Relaxed structures: amorphous Al49Si28Hf23 oxynitride with 43% N

A learned potential made each cell by melting and quenching, and DFT then relaxed it at 0 K.

A cell of the glass, with its volume free (Al20Hf10N26O35Si12), relaxed in r2SCAN+rVV10:
103
Lattice="10.5919 0 0 0 10.5919 0 0 0 10.5919" pbc="T T T"
N 8.377 7.02 0.031
Hf 2.381 8.607 0.005
N 10.328 0.684 0.299
O 0.36 8.437 0.35
O 7.779 9.87 0.547
Al 1.876 5.371 0.551
O 7.737 1.885 0.703
O 8.245 4.595 0.843
O 5.479 7.411 0.993
O 2.496 6.95 1.124
O 3.528 9.381 1.374
N 4.927 1.17 1.59
Al 8.664 3.091 1.719
Al 8.266 6.158 1.714
Al 2.935 0.5 1.824
Si 10.483 0.901 2.038
N 10.426 2.587 2.223
N 1.52 4.894 2.279
Al 4.68 8.351 2.253
Hf 10.34 8.74 2.348
Hf 7.096 0.593 2.353
O 9.803 6.732 2.351
N 1.216 10.464 2.524
Al 4.532 2.601 2.645
O 5.293 4.08 2.805
O 5.962 9.486 2.78
N 9.192 10.584 2.773
N 2.67 2.342 2.915
Si 1.195 3.382 2.899
Al 2.197 6.475 2.914
O 7.607 2.819 3.101
O 3.88 7.113 3.331
O 1.225 7.918 3.487
N 7.652 5.967 3.56
Al 6.634 4.186 3.905
O 3.588 9.621 3.902
Al 9.413 6.635 4.101
O 9.201 8.436 4.193
O 4.636 1.507 4.311
N 7.083 0.499 4.466
Hf 1.75 9.702 4.544
Si 3.092 2.072 4.605
O 0.827 3.457 4.579
Hf 5.332 10.121 4.714
Al 8.761 10.18 4.731
O 2.228 5.708 4.918
Si 6.783 6.605 4.891
O 5.988 8.076 4.989
N 5.541 5.462 5.146
N 2.046 0.979 5.29
Hf 3.921 6.677 5.278
O 3.381 3.338 5.537
N 10.174 5.732 5.464
O 7.039 3.553 5.644
Si 0.973 4.79 5.58
O 9.141 1.355 5.675
Al 7.435 1.847 5.687
O 2.647 8.227 6.238
N 0.235 9.935 6.225
Hf 0.427 1.507 6.341
O 8.083 9.498 6.422
N 7.572 6.578 6.491
N 5.003 9.842 6.925
Al 9.396 6.356 6.97
Hf 6.186 4.89 7.067
O 4.825 7.152 7.128
Al 3.03 3.284 7.237
N 1.253 4.094 7.175
Hf 6.587 8.371 7.165
Al 1.26 8.719 7.24
O 6.403 1.577 7.265
Al 9.506 9.305 7.415
Si 5.048 0.745 7.738
Al 3.791 8.545 7.743
O 4.394 4.273 7.794
N 10.457 7.678 7.781
N 3.574 1.556 7.866
N 0.938 1.35 8.35
O 7.396 3.869 8.548
O 9.276 5.448 8.516
N 2.345 9.517 8.559
Si 2.414 0.674 8.821
Al 0.331 4.646 8.752
N 8.881 1.235 8.904
N 6.347 8.344 9.192
N 8.981 9.187 9.169
Hf 7.116 2.12 9.312
O 5.532 0.574 9.397
O 3.84 7.644 9.436
Si 10.426 1.795 9.539
N 5.934 5.659 9.495
Al 4.556 4.424 9.59
Al 7.819 5.296 9.739
Al 10.129 7.358 9.679
O 10.501 3.36 9.855
O 0.734 5.976 9.894
Si 5.359 7.184 9.989
Si 8.98 0.004 10.121
O 5.195 2.865 10.112
Si 7.726 8.5 10.105
O 2.966 4.485 10.166
N 2.903 0.903 10.473
Si 4.54 1.399 10.558

A cell of the glass, with its volume free (Al21Hf9N25O34Si11), relaxed in r2SCAN+rVV10:
100
Lattice="10.4942 0 0 0 10.4942 0 0 0 10.4942" pbc="T T T"
O 6.813 0.393 0.307
Al 7.565 6.743 0.315
Al 2.882 9.873 0.297
O 0.348 5.088 0.441
N 6.033 5.612 0.51
O 10.137 7.651 0.621
O 5.636 2.749 0.792
N 2.649 3.328 0.761
O 6.685 8.252 0.755
Al 4.985 7.3 0.952
Al 1.55 1.871 1.164
O 3.953 8.799 1.232
Si 0.208 9.018 1.206
Al 8.14 0.456 1.487
Hf 7.392 4.126 1.512
O 8.427 5.941 1.575
O 9.647 10.138 1.561
N 2.868 0.675 1.668
O 8.475 2.133 1.802
O 3.686 6.266 1.782
Al 4.117 2.227 1.872
Al 3.01 4.62 1.962
Al 10.16 5.551 2.143
O 1.343 8.976 2.377
Al 4.22 9.938 2.62
O 5.154 0.96 2.762
Hf 2.149 7.099 2.847
N 0.614 2.08 2.938
O 9.285 4.164 2.855
N 1.488 5.144 2.941
O 7.493 10.355 2.956
Si 9.436 2.566 3.111
O 6.474 3.371 3.24
O 10.464 7.069 3.165
N 3.689 3.501 3.298
O 5.229 8.508 3.361
Hf 1.458 0.236 3.835
Al 6.867 8.956 3.757
O 3.224 9.791 4.12
Hf 6.625 1.314 4.16
Hf 1.724 3.483 4.235
O 7.928 7.698 4.162
Al 5.177 3.858 4.341
N 8.578 2.13 4.517
O 3.108 7.17 4.53
Hf 9.7 7.727 4.875
N 0.11 9.66 5.02
N 2.278 1.558 5.245
N 6.314 9.999 5.246
O 5.742 5.136 5.305
O 5.112 2.241 5.363
Hf 4.435 8.701 5.395
O 0.563 6.357 5.722
N 0.263 3.265 5.848
Al 2.312 6.565 5.971
Si 3.763 1.606 6.117
Si 9.15 2.573 6.052
O 2.851 4.909 6.224
Al 6.589 5.94 6.538
O 5.957 7.644 6.494
O 8.41 6.385 6.623
Si 10.019 10.117 6.576
Al 6.985 9.104 6.668
N 4.017 0.009 6.785
N 9.153 1.084 6.934
N 8.878 8.83 6.923
N 2.946 7.875 7.032
Hf 10.255 5.023 7.098
N 8.627 3.724 7.235
Hf 1.205 2.136 7.394
N 3.253 2.559 7.443
Al 2.461 9.597 7.507
Si 2.985 4.197 7.724
N 0.838 10.414 7.702
Si 8.913 7.407 7.898
N 6.499 5.13 8.225
Al 7.895 0.811 8.253
N 1.343 4.162 8.305
N 6.439 9.942 8.267
N 10.254 6.619 8.417
Si 4.746 10.388 8.393
Si 7.571 3.827 8.59
N 6.96 2.245 8.803
O 3.918 4.974 8.806
Al 3.306 7.622 8.857
N 3.46 9.483 9.096
O 7.901 7.626 9.206
Al 0.1 0.285 9.441
Si 5.369 5.565 9.393
O 4.666 1.121 9.485
O 4.871 7.165 9.514
O 8.851 10.3 9.455
Al 7.239 9.274 9.841
N 0.672 1.93 9.934
Al 0.54 6.595 10.007
O 2.168 7.095 10.019
Si 6.033 1.728 10.099
Al 1.226 3.738 10.105
O 8.167 4.114 10.099
O 1.09 9.682 10.458

A cell of the glass, with its volume free (Al20Hf9N26O33Si12), relaxed in r2SCAN+rVV10:
100
Lattice="10.4115 0 0 0 10.4115 0 0 0 10.4115" pbc="T T T"
N 10.053 1.971 0.012
N 2.426 8.263 0.145
O 1.908 3.903 0.398
O 9.126 4.972 0.422
N 4.465 2.968 0.461
N 7.103 6.788 0.578
O 7.433 2.694 0.702
Si 6.105 3.604 0.692
N 5.209 0.387 0.833
Si 8.759 6.496 0.834
O 7.988 9.444 0.831
Hf 1.682 10.213 0.777
Al 9.074 3.282 0.879
N 4.377 6.134 0.93
N 1.263 6.225 1.396
Si 5.768 6.846 1.633
Al 2.972 7.158 1.612
O 5.312 8.427 1.743
Si 1.189 4.605 1.831
Al 3.244 2.835 1.91
O 0.601 9.022 1.995
N 1.852 1.545 2.075
O 6.115 4.363 2.112
Si 4.752 9.883 2.172
Hf 9.075 9.337 2.346
O 3.138 9.892 2.283
N 10.266 3.581 2.414
N 9.154 7.108 2.372
O 2.548 4.278 2.762
Si 0.497 2.05 2.899
O 9.607 0.959 3.018
Al 0.651 7.256 2.971
O 6.194 6.629 3.241
O 4.168 2.257 3.254
N 2.784 7.262 3.407
O 7.608 8.944 3.605
Al 6.221 4.881 3.753
Al 7.925 7.124 3.793
O 5.056 10.121 3.774
O 0.833 5.568 3.904
Hf 2.788 0.765 4.12
O 7.974 5.289 4.223
Al 2.647 5.575 4.152
O 10.258 8.06 4.382
O 1.078 1.942 4.456
Hf 9.727 4.63 4.725
O 4.332 4.877 4.655
Al 9.219 1.087 4.769
Al 4.571 3.005 4.774
O 6.289 3.429 4.799
O 7.461 0.975 4.992
Al 3.128 8.125 4.997
Hf 6.394 9.405 5.118
N 2.013 9.537 5.123
Si 0.447 9.038 5.525
N 9.338 2.796 5.575
O 7.644 7.518 5.554
N 3.804 1.685 5.735
Al 7.482 2.589 5.716
O 9.781 10.212 5.713
N 2.34 6.354 6.03
N 4.766 8.206 6.002
N 9.743 5.837 6.491
Hf 4.323 6.117 6.631
Si 8.127 6.492 6.751
Al 0.17 2.198 7.004
Si 0.911 6.56 7.044
O 6.417 10.209 6.955
O 1.452 0.952 7.134
N 6.683 5.565 7.188
N 0.473 8.287 7.161
O 6.877 2.797 7.398
Hf 3.255 2.115 7.576
N 4.315 4.022 7.642
Al 4.867 9.546 7.602
O 9.21 1.575 7.88
Si 6.017 4.136 7.956
Al 1.445 9.827 7.955
Al 6.687 1.144 8.059
O 1.311 3.18 8.081
O 8.122 7.541 8.085
O 3.135 9.282 8.072
N 4.923 1.153 8.563
O 1.29 6.202 8.62
N 4.22 6.55 8.584
Al 9.598 8.399 8.633
Hf 6.354 6.795 9.096
N 5.559 8.734 9.205
Si 9.352 0.87 9.338
N 0.027 9.922 9.293
O 7.675 0.48 9.356
Al 3.76 8.163 9.351
N 6.037 4.562 9.623
N 2.597 1.221 9.788
Al 1.261 2.567 9.785
Hf 3.815 4.885 9.767
O 9.727 7.372 10.114
Si 4.311 1.361 10.153
Al 1.064 6.988 10.18
Al 6.53 9.829 10.376

A cell of the glass, with its volume free (Al19Hf10N25O33Si11), relaxed in r2SCAN+rVV10:
98
Lattice="10.3871 0 0 0 10.3871 0 0 0 10.3871" pbc="T T T"
Al 0.333 5.503 0.013
O 0.211 7.313 0.07
O 2.298 1.814 0.292
O 2.224 5.382 0.298
O 10.299 9.895 0.305
O 7.421 3.082 0.389
N 2.599 9.254 0.532
Al 8.207 4.631 0.663
Hf 6.757 9.072 0.71
O 5.225 1.837 0.754
Si 5.917 5.876 1.08
N 7.936 0.407 1.241
Hf 3.761 0.551 1.298
N 4.752 4.562 1.253
O 9.863 4.814 1.38
N 5.476 7.462 1.421
Si 9.584 0.498 1.483
Al 6.886 1.835 1.477
O 0.011 1.946 1.502
Si 1.604 2.349 1.74
Hf 1.005 8.328 1.732
Al 3.147 5.317 1.856
N 7.147 5.262 2.189
O 1.906 3.908 2.255
O 1.915 6.646 2.286
O 7.313 8.679 2.728
N 2.492 1.382 2.815
O 4.688 9.968 2.762
N 10.074 9.982 2.842
O 9.769 7.07 2.881
N 6.505 2.259 3.195
Al 5.866 7.732 3.244
Hf 5.46 4.059 3.297
Al 8.244 6.144 3.305
Hf 0.647 5.368 3.356
O 4.062 5.626 3.459
O 2.125 9.087 3.526
Al 8.545 9.402 3.703
Si 3.683 9.477 3.934
O 4.392 8.047 4.297
O 0.649 3.284 4.448
Al 0.693 9.785 4.381
Si 7.105 1.79 4.629
N 9.261 5.246 4.613
N 7.016 6.954 4.557
O 4.158 3.122 4.704
Hf 2.382 2.12 4.756
O 1.789 5.862 4.844
O 7.511 0.126 4.858
Al 3.388 6.565 4.896
O 9.7 8.79 5.003
O 8.517 2.562 5.055
O 3.685 0.16 5.173
Si 9.659 3.731 5.222
O 6.35 4.427 5.191
N 1.157 0.518 5.765
Si 6.291 5.974 5.764
Hf 8.947 7.125 5.866
O 6.345 1.957 6.073
O 2.364 8.208 6.112
N 4.631 5.972 6.173
Al 2.637 9.911 6.498
Si 7.48 10.295 6.618
O 2.673 2.912 6.712
Hf 4.815 3.491 6.706
O 7.958 8.736 6.76
N 9.823 3.658 6.93
Al 8.006 2.637 7.114
Al 10.312 0.37 7.2
N 7.256 6.361 7.211
N 10.324 6.578 7.196
N 8.588 0.923 7.304
O 6.098 9.979 7.448
Al 1.377 7.683 7.501
Al 1.212 3.044 7.664
Si 10.117 5.079 7.909
Al 4.366 6.424 7.883
N 6.817 3.763 7.955
Al 6.879 8.12 8.098
N 0.447 9.213 8.181
N 3.233 10.021 8.242
O 0.73 1.542 8.342
O 4.847 2.098 8.357
Al 4.899 0.376 8.476
Si 7.44 5.244 8.547
N 4.109 4.684 8.589
N 2.729 7.003 8.618
O 5.208 7.762 8.628
N 1.167 4.567 8.697
Si 2.636 5.336 9.12
N 9.039 5.138 9.226
Hf 1.607 0.11 9.476
Al 3.733 8.529 9.491
Al 9.679 8.554 9.508
N 7.884 8.404 9.605
Hf 5.504 3.497 9.815
N 6.597 5.465 9.979
O 5.103 9.902 10.096

A cell of the glass, with its volume free (Al21Hf9N25O34Si11), relaxed in r2SCAN+rVV10:
100
Lattice="10.5725 0 0 0 10.5725 0 0 0 10.5725" pbc="T T T"
N 6.934 9.495 0.016
O 4.354 0.582 0.281
O 9.884 10.164 0.352
Si 2.136 2.796 0.528
Hf 2.263 7.571 0.531
Al 8.136 0.13 0.568
O 5.505 6.309 0.566
Al 5.213 9.483 0.571
O 0.835 3.787 0.77
N 0.359 6.984 0.858
O 1.7 1.323 1.135
N 6.23 3.096 1.326
O 3.367 3.369 1.461
Al 0.583 10.479 1.587
O 8.362 5.78 1.661
O 1.979 9.407 1.797
Hf 6.517 6.163 2.146
O 7.829 0.891 2.157
O 9.017 3.029 2.22
Al 9.812 6.584 2.194
Hf 3.523 0.627 2.266
Si 7.475 2.494 2.29
Si 4.809 3.447 2.304
Al 0.047 3.686 2.415
O 2.952 7.067 2.434
N 4.729 9.619 2.401
O 10.278 0.054 3.047
N 5.178 4.884 3.105
N 0.359 5.28 3.19
N 4.433 2.167 3.403
N 6.455 7.798 3.376
Al 2.696 8.699 3.358
O 0.696 2.463 3.503
Al 2.039 5.993 3.497
O 9.331 7.26 3.771
O 7.228 2.544 3.925
Si 5.47 9.069 3.854
Hf 9.343 1.444 3.981
N 2.616 0.21 4.061
O 1.455 7.636 4.31
Hf 2.459 2.261 4.542
Al 7.732 7.317 4.512
N 2.954 4.675 4.628
O 7.759 5.458 4.6
Si 4.686 4.959 4.717
N 4.013 8.562 4.76
Hf 9.81 5.497 4.908
N 6.172 10.278 5.004
Hf 5.607 1.767 5.207
N 9.345 3.384 5.166
Al 7.514 3.824 5.437
O 5.65 3.906 5.53
O 4.99 6.261 5.74
N 8.964 0.343 5.794
Si 1.229 7.845 5.963
Si 7.552 9.816 6.028
Hf 3.323 10.234 6.026
N 3.775 1.734 6.081
Si 3.984 7.493 6.109
N 7.814 8.171 6.081
O 0.594 4.628 6.32
Al 2.282 5.076 6.318
O 10.384 7.096 6.325
N 1.036 1.878 6.368
N 1.41 9.445 6.436
Si 10.424 3.138 6.469
Al 0.13 0.163 6.599
O 7.121 2.316 6.573
N 2.479 6.84 6.558
N 8.21 5.483 7.275
Al 8.865 7.259 7.252
O 4.141 8.64 7.302
Al 2.578 2.131 7.537
O 2.876 3.937 7.452
O 7.169 10.136 7.678
Hf 8.307 1.342 7.926
N 9.563 2.999 7.918
Al 6.603 5.55 8.232
O 10.035 0.145 8.257
N 3.257 0.44 8.277
Si 8.923 4.459 8.475
O 4.897 5.324 8.68
O 6.417 7.268 8.693
O 9.022 8.262 8.731
Al 3.068 9.233 8.751
Al 7.269 8.8 8.97
O 5.405 2.213 9.084
Al 3.351 4.517 9.053
O 7.42 4.21 9.274
O 10.007 5.243 9.311
O 1.451 8.862 9.445
Al 10.334 9.339 9.368
Si 4.062 1.383 9.453
N 2.853 2.691 9.576
Al 4.893 6.899 9.665
O 7.924 1.557 9.968
N 2.481 5.786 10.001
Al 6.654 2.828 10.122
N 4.049 8.46 10.098
Al 0.7 5.482 10.424

A cell of the glass, with its volume free (Al19Hf9N25O33Si12), relaxed in r2SCAN+rVV10:
98
Lattice="10.342 0 0 0 10.342 0 0 0 10.342" pbc="T T T"
Al 2.956 4.971 0.011
Hf 2.703 7.885 0.093
Si 3.676 2.527 0.162
N 0.893 8.905 0.154
O 3.618 1.017 0.631
O 7.012 6.28 0.723
Hf 5.273 10.287 0.924
O 7.842 3.423 1.095
O 3.35 3.689 1.283
O 2.95 6.164 1.337
Al 9.991 8.201 1.315
N 10.266 6.264 1.362
O 8.307 8.768 1.682
Al 0.22 1.527 1.782
Al 7.002 7.559 1.832
O 2.624 8.342 2.219
O 5.801 8.759 2.211
N 6.292 1.269 2.437
Si 6.898 2.929 2.41
N 0.403 3.291 2.387
Hf 9.33 4.612 2.481
O 1.648 1.024 2.75
Al 7.75 10.231 2.795
N 5.737 4.096 2.889
Al 3.911 4.154 2.929
Hf 1.565 6.573 2.865
N 9.305 0.791 2.961
O 0.13 8.34 3.055
O 7.411 6.602 3.272
O 3.54 2.548 3.61
Al 1.746 2.859 3.617
Hf 2.027 9.667 3.578
N 8.11 3.155 3.705
O 4.025 10.204 3.658
Al 4.863 1.436 3.836
N 2.421 4.843 3.883
Al 6.188 5.488 3.994
N 9.841 5.674 4.138
Si 9.341 1.937 4.194
Hf 5.283 8.702 4.278
Hf 8.879 7.671 4.359
N 7.297 9.318 4.412
N 4.96 6.712 4.476
N 1.735 7.385 4.821
O 0.549 2.23 4.883
Al 7.068 2.969 5.272
N 5.819 1.555 5.432
Si 2.149 5.661 5.39
O 6.544 4.637 5.521
O 9.704 8.918 5.714
N 1.807 9.96 5.735
Al 7.203 0.254 5.764
N 8.542 1.587 5.759
Si 9.716 5.339 5.835
Si 0.98 8.467 5.957
Si 4.522 6.927 6.133
N 4.501 8.69 6.234
N 8.521 6.573 6.262
Al 1.418 1.377 6.398
O 2.971 2.054 6.359
O 8.818 4.03 6.503
N 0.898 5.189 6.474
N 3.278 5.947 6.616
Al 4.589 1.855 6.882
Al 7.097 5.545 6.931
Si 9.075 2.5 7.118
O 5.774 6.718 7.197
Al 3.002 9.679 7.305
O 7.208 9.831 7.355
O 0.328 2.348 7.535
O 5.244 3.356 7.528
N 0.768 7.829 7.489
Al 1.834 6.343 7.719
Hf 9.123 8.073 7.721
O 4.474 0.334 7.888
O 1.658 0.222 8.271
Hf 5.395 8.776 8.253
O 3.237 8.243 8.42
N 8.148 2.207 8.477
Al 7.858 0.444 8.76
N 7.063 4.872 8.81
O 9.406 9.9 8.767
Si 5.417 4.145 8.906
O 7.126 7.827 8.915
N 9.199 6.603 9.25
Al 0.789 2.71 9.282
O 4.407 5.273 9.427
O 2.512 3.147 9.482
N 1.673 5.979 9.5
Si 0.575 10.239 9.49
Si 7.541 6.398 9.569
Al 8.2 3.545 9.686
O 9.99 4.114 9.768
O 6.629 0.063 9.912
O 5.207 2.886 10.009
Si 0.084 5.78 10.04
N 0.295 1.341 10.334
O 4.629 8.672 10.271
